Relaxed crystal structures

BaCdZnO3 (Imm2), relaxed in r2SCAN:
{"group": "Imm2", "cell": {"a": 3.554, "b": 4.465, "c": 11.153}, "sites": [["Ba", "2a", 0, 0, 0], ["Zn", "2a", 0, 0, 0.3223], ["Cd", "2a", 0, 0, 0.6952], ["O", "2a", 0, 0, 0.4994], ["O", "2b", 0.5, 0, 0.2283], ["O", "2b", 0.5, 0, 0.8183]]}

BaZn4O5 (Cmmm), relaxed in r2SCAN:
{"group": "Cmmm", "cell": {"a": 16.37, "b": 4.393, "c": 3.466}, "sites": [["Ba", "2a", 0, 0, 0], ["Zn", "4g", 0.1955, 0, 0], ["Zn", "4h", 0.3778, 0, 0.5], ["O", "2c", 0.5, 0, 0.5], ["O", "4h", 0.1335, 0, 0.5], ["O", "4g", 0.3165, 0, 0]]}

BaCdZnO3 (Pmmn), relaxed in r2SCAN:
{"group": "Pmmn", "origin": 2, "cell": {"a": 3.527, "b": 4.48, "c": 11.124}, "sites": [["Ba", "2a", 0.25, 0.25, 0.7675], ["Zn", "2a", 0.25, 0.25, 0.0567], ["Cd", "2a", 0.25, 0.25, 0.4315], ["O", "2a", 0.25, 0.25, 0.232], ["O", "2b", 0.25, 0.75, 0.0328], ["O", "2b", 0.25, 0.75, 0.4354]]}

Ba3Cd2Zn4O9 (Immm), relaxed in r2SCAN:
{"group": "Immm", "cell": {"a": 3.519, "b": 4.433, "c": 32.759}, "sites": [["Ba", "2a", 0, 0, 0], ["Ba", "4i", 0, 0, 0.3415], ["Zn", "4i", 0, 0, 0.0986], ["Zn", "4i", 0, 0, 0.4402], ["Cd", "4i", 0, 0, 0.2264], ["O", "2c", 0.5, 0.5, 0], ["O", "4i", 0, 0, 0.1583], ["O", "4j", 0.5, 0, 0.0679], ["O", "4j", 0.5, 0, 0.2721], ["O", "4j", 0.5, 0, 0.4096]]}

BaCdZnO3 (C2/m), relaxed in r2SCAN:
{"group": "C2/m", "cell": {"a": 11.589, "b": 4.503, "c": 7.108, "beta": 107.94}, "sites": [["Ba", "2b", 0, 0.5, 0], ["Ba", "2d", 0, 0.5, 0.5], ["Zn", "4i", 0.1914, 0, 0.354], ["Cd", "4i", 0.1853, 0, 0.8355], ["O", "4i", 0.0138, 0, 0.2523], ["O", "4i", 0.2955, 0, 0.1641], ["O", "4i", 0.3001, 0, 0.6343]]}

Ba3Cd2Zn4O9 (C2/m), relaxed in r2SCAN:
{"group": "C2/m", "cell": {"a": 15.322, "b": 4.441, "c": 10.663, "beta": 134.93}, "sites": [["Ba", "2d", 0, 0.5, 0.5], ["Ba", "4i", 0.5054, 0, 0.1717], ["Zn", "4i", 0.1832, 0, 0.1932], ["Zn", "4i", 0.1944, 0, 0.5255], ["Cd", "4i", 0.1878, 0, 0.8469], ["O", "2a", 0, 0, 0], ["O", "4i", 0.014, 0, 0.35], ["O", "4i", 0.2867, 0, 0.4545], ["O", "4i", 0.3045, 0, 0.7902], ["O", "4i", 0.2861, 0, 0.1369]]}

Ba3Cd2Zn4O9 (C2/m), relaxed in LDA:
{"group": "C2/m", "cell": {"a": 15.029, "b": 4.374, "c": 10.437, "beta": 134.81}, "sites": [["Ba", "2d", 0, 0.5, 0.5], ["Ba", "4i", 0.5045, 0, 0.1713], ["Zn", "4i", 0.1827, 0, 0.1927], ["Zn", "4i", 0.1944, 0, 0.5255], ["Cd", "4i", 0.1872, 0, 0.8464], ["O", "2a", 0, 0, 0], ["O", "4i", 0.014, 0, 0.3499], ["O", "4i", 0.2885, 0, 0.4561], ["O", "4i", 0.3057, 0, 0.7918], ["O", "4i", 0.2869, 0, 0.1377]]}

Ba5Cd4Zn6O15 (C2/m), relaxed in LDA:
{"group": "C2/m", "cell": {"a": 15.014, "b": 4.4, "c": 17.399, "beta": 134.4}, "sites": [["Ba", "2d", 0, 0.5, 0.5], ["Ba", "4i", 0.5017, 0, 0.1007], ["Ba", "4i", 0.4964, 0, 0.2984], ["Zn", "4i", 0.1819, 0, 0.1152], ["Zn", "4i", 0.1893, 0, 0.3092], ["Zn", "4i", 0.1963, 0, 0.7174], ["Cd", "4i", 0.1845, 0, 0.5129], ["Cd", "4i", 0.1885, 0, 0.9091], ["O", "2a", 0, 0, 0], ["O", "4i", 0.0107, 0, 0.2095], ["O", "4i", 0.0167, 0, 0.61], ["O", "4i", 0.2885, 0, 0.273], ["O", "4i", 0.2958, 0, 0.4699], ["O", "4i", 0.3017, 0, 0.6872], ["O", "4i", 0.3063, 0, 0.8758], ["O", "4i", 0.2871, 0, 0.0829]]}

Ba5Cd4Zn6O15 (C2/m), relaxed in r2SCAN:
{"group": "C2/m", "cell": {"a": 15.305, "b": 4.469, "c": 17.775, "beta": 134.52}, "sites": [["Ba", "2d", 0, 0.5, 0.5], ["Ba", "4i", 0.5028, 0, 0.1011], ["Ba", "4i", 0.4958, 0, 0.298], ["Zn", "4i", 0.1823, 0, 0.1154], ["Zn", "4i", 0.1892, 0, 0.309], ["Zn", "4i", 0.1965, 0, 0.7174], ["Cd", "4i", 0.1852, 0, 0.5136], ["Cd", "4i", 0.1892, 0, 0.9094], ["O", "2a", 0, 0, 0], ["O", "4i", 0.0106, 0, 0.2093], ["O", "4i", 0.0167, 0, 0.61], ["O", "4i", 0.2869, 0, 0.2721], ["O", "4i", 0.295, 0, 0.4693], ["O", "4i", 0.3004, 0, 0.6866], ["O", "4i", 0.3051, 0, 0.8749], ["O", "4i", 0.2861, 0, 0.0823]]}

Ba5Cd4Zn6O15 (Immm), relaxed in r2SCAN:
{"group": "Immm", "cell": {"a": 3.521, "b": 4.452, "c": 55.02}, "sites": [["Ba", "2a", 0, 0, 0], ["Ba", "4i", 0, 0, 0.2029], ["Ba", "4i", 0, 0, 0.4058], ["Zn", "4i", 0, 0, 0.0586], ["Zn", "4i", 0, 0, 0.2615], ["Zn", "4i", 0, 0, 0.4644], ["Cd", "4i", 0, 0, 0.1346], ["Cd", "4i", 0, 0, 0.3375], ["O", "2c", 0.5, 0.5, 0], ["O", "4i", 0, 0, 0.0941], ["O", "4i", 0, 0, 0.297], ["O", "4j", 0.5, 0, 0.0404], ["O", "4j", 0.5, 0, 0.1617], ["O", "4j", 0.5, 0, 0.2433], ["O", "4j", 0.5, 0, 0.3646], ["O", "4j", 0.5, 0, 0.4463]]}

Ba5Cd4Zn6O15 (C2/m), relaxed in r2SCAN:
{"group": "C2/m", "cell": {"a": 17.223, "b": 3.554, "c": 22.109, "beta": 140.4}, "sites": [["Ba", "2d", 0, 0.5, 0.5], ["Ba", "4i", 0.5064, 0, 0.1018], ["Ba", "4i", 0.4956, 0, 0.2975], ["Zn", "4i", 0.1834, 0, 0.1119], ["Zn", "4i", 0.1877, 0, 0.3097], ["Zn", "4i", 0.1936, 0, 0.7162], ["Cd", "4i", 0.1874, 0, 0.514], ["Cd", "4i", 0.1883, 0, 0.9119], ["O", "2a", 0, 0, 0], ["O", "4i", 0.009, 0, 0.2057], ["O", "4i", 0.0126, 0, 0.6056], ["O", "4i", 0.2097, 0, 0.2257], ["O", "4i", 0.1889, 0, 0.4107], ["O", "4i", 0.2143, 0, 0.6322], ["O", "4i", 0.2198, 0, 0.8276], ["O", "4i", 0.1896, 0, 0.018]]}
